Relaxed crystal structures

WCoP (Pnma), relaxed in r2SCAN:
{"group": "Pnma", "cell": {"a": 5.75, "b": 3.732, "c": 6.679}, "sites": [["W", "4c", 0.0334, 0.25, 0.6683], ["Co", "4c", 0.1396, 0.25, 0.0691], ["P", "4c", 0.7681, 0.25, 0.1215]]}

TaTcP (Pnma), relaxed in r2SCAN:
{"group": "Pnma", "cell": {"a": 6.203, "b": 3.816, "c": 7.264}, "sites": [["Ta", "4c", 0.0239, 0.25, 0.6754], ["Tc", "4c", 0.1569, 0.25, 0.0579], ["P", "4c", 0.775, 0.25, 0.1285]]}

TaCoP (P-62m), relaxed in r2SCAN:
{"group": "P-62m", "cell": {"a": 6.018, "c": 3.621}, "sites": [["Ta", "3f", 0.4065, 0, 0], ["Co", "3g", 0.7381, 0, 0.5], ["P", "1a", 0, 0, 0], ["P", "2d", "1/3", "2/3", 0.5]]}

TaBeP (Pnma), relaxed in r2SCAN:
{"group": "Pnma", "cell": {"a": 6.261, "b": 3.352, "c": 7.139}, "sites": [["Ta", "4c", 0.0624, 0.25, 0.683], ["Be", "4c", 0.128, 0.25, 0.0648], ["P", "4c", 0.7456, 0.25, 0.121]]}

TaNiP (Pnma), relaxed in r2SCAN:
{"group": "Pnma", "cell": {"a": 6.086, "b": 3.559, "c": 7.059}, "sites": [["Ta", "4c", 0.021, 0.25, 0.6656], ["Ni", "4c", 0.1513, 0.25, 0.0698], ["P", "4c", 0.7841, 0.25, 0.1223]]}
